Relaxed structures: P-3m1 MgI2(0001) on Cmc21 Ag5SbS4(110)

4 cells of MgI2(0001) on 1 of Ag5SbS4(110), with [1-100] along [1-10]; the film is strained by +3.2% and +1.2% in the plane and −1.1% along its normal. The learned potential PET-MAD placed the film on the substrate, for up to three pairs of terminations. DFT then relaxed up to 6 Å on each side of the interface, with the rest of the substrate held and the rest of the film rigid, and the same atoms of each slab alone.

The interface (40 Ag, 24 I, 12 Mg, 32 S and 8 Sb atoms), relaxed in r2SCAN+rVV10:
116
Lattice="7.2866 0 0 0 8.5809 0 0 0 60.48" pbc="T T F"
S 1.92 7.111 6.905
Ag 4.087 6.183 7.138
S 6.182 5.131 7.438
Ag 6.967 7.244 8.571
Ag 2.856 8.447 8.591
Ag 1.976 5.632 8.972
Sb 5.66 3.694 9.31
S 7.092 0.343 10.417
Ag 2.178 3.043 10.511
S 4.014 5.085 10.528
S 3.413 0.966 10.627
S 0.245 4.56 10.672
Ag 5.295 7.206 10.955
Sb 1.726 8.024 11.674
Ag 5.451 1.287 12.272
Ag 0.45 2.977 12.711
Ag 3.688 4.242 12.925
Ag 6.634 5.687 13.031
S 1.46 0.867 13.653
S 4.864 7.349 13.668
S 5.526 3.059 14.087
S 1.643 5.157 14.103
Ag 3.756 1.396 14.724
Ag 6.702 8.533 14.83
Ag 2.587 7.235 15.155
Ag 5.048 5.687 15.54
Sb 1.331 3.683 16.041
Ag 5.16 2.945 16.782
S 2.955 0.312 17.068
S 6.516 0.867 17.183
S 7.001 5.157 17.155
S 3.275 4.603 17.27
Ag 1.069 7.235 17.555
Sb 4.898 7.973 18.296
Ag 1.182 1.396 18.797
Ag 3.643 2.945 19.182
Ag 6.814 4.242 19.507
Ag 2.473 5.687 19.613
S 4.586 0.867 20.235
S 0.703 7.349 20.25
S 1.366 3.059 20.669
S 4.769 5.157 20.685
Ag 6.882 1.396 21.306
Ag 2.542 8.533 21.412
Ag 5.713 7.235 21.737
Ag 0.887 5.687 22.122
Sb 4.457 3.683 22.623
Ag 1 2.945 23.364
S 6.081 0.312 23.649
S 2.84 5.157 23.737
S 2.355 0.867 23.765
S 6.401 4.603 23.852
Ag 4.195 7.235 24.137
Sb 0.738 7.973 24.878
Ag 4.308 1.396 25.379
Ag 6.769 2.945 25.764
Ag 2.653 4.242 26.089
Ag 5.599 5.687 26.195
S 0.426 0.867 26.817
S 3.829 7.349 26.832
S 4.492 3.059 27.251
S 0.609 5.157 27.267
Ag 2.722 1.396 27.888
Ag 5.605 0.074 27.963
Ag 1.619 7.264 28.227
Ag 3.865 5.522 28.608
Sb 0.294 3.762 29.261
Ag 4.005 2.938 30.065
S 1.799 0.3 30.24
S 5.901 5.323 30.237
S 5.282 0.817 30.381
Ag 7.13 7.396 30.383
S 2.221 4.666 30.496
Sb 3.664 8.001 31.624
Ag 0.045 1.376 31.899
Ag 6.291 4.206 32.286
Ag 2.357 2.962 32.382
S 3.147 0.847 33.493
Ag 5.231 1.921 33.821
S 0.121 2.905 33.88
I 2.433 7.052 36.739
I 6.072 0.594 36.789
I 2.477 2.777 36.771
I 6.06 4.939 36.775
Mg 1.242 0.618 38.389
Mg 4.862 2.784 38.419
Mg 1.225 4.929 38.384
Mg 4.853 7.042 38.421
I 3.647 0.62 40.042
I 0.014 2.773 40.017
I 0.02 7.064 40.037
I 3.639 4.92 40.056
I 6.094 0.634 43.549
I 2.451 2.78 43.549
I 6.094 4.925 43.549
I 2.451 7.07 43.549
Mg 1.233 0.636 45.184
Mg 4.876 2.781 45.184
Mg 1.233 4.926 45.184
Mg 4.876 7.071 45.184
I 3.659 0.634 46.82
I 0.016 2.78 46.82
I 3.659 4.925 46.82
I 0.016 7.07 46.82
I 6.109 0.627 50.338
I 2.466 2.772 50.338
I 6.109 4.917 50.338
I 2.466 7.063 50.338
Mg 1.248 0.627 51.967
Mg 4.891 2.773 51.967
Mg 1.248 4.918 51.967
Mg 4.891 7.063 51.967
I 3.673 0.627 53.59
I 0.03 2.772 53.59
I 3.673 4.918 53.59
I 0.03 7.063 53.59

The strained slab of P-3m1 MgI2(0001) alone (24 I and 12 Mg atoms), relaxed in r2SCAN+rVV10:
36
Lattice="7.2866 0 0 0 8.5809 0 0 0 30.24" pbc="T T F"
I 6.071 0.638 6.714
I 2.428 2.784 6.713
I 6.071 4.929 6.712
I 2.427 7.076 6.715
Mg 1.211 0.643 8.34
Mg 4.856 2.787 8.341
Mg 1.211 4.934 8.337
Mg 4.856 7.077 8.34
I 3.638 0.64 9.969
I 7.282 2.787 9.971
I 3.635 4.93 9.969
I 7.28 7.076 9.968
I 6.084 0.642 13.486
I 2.441 2.788 13.486
I 6.084 4.933 13.486
I 2.441 7.078 13.486
Mg 1.223 0.644 15.122
Mg 4.866 2.789 15.122
Mg 1.223 4.934 15.122
Mg 4.866 7.079 15.122
I 3.649 0.642 16.757
I 0.006 2.788 16.757
I 3.649 4.933 16.757
I 0.006 7.078 16.757
I 6.099 0.635 20.275
I 2.456 2.78 20.275
I 6.099 4.925 20.275
I 2.456 7.071 20.275
Mg 1.238 0.635 21.905
Mg 4.881 2.781 21.905
Mg 1.238 4.926 21.905
Mg 4.881 7.071 21.905
I 3.663 0.635 23.528
I 0.02 2.78 23.528
I 3.663 4.926 23.528
I 0.02 7.071 23.528
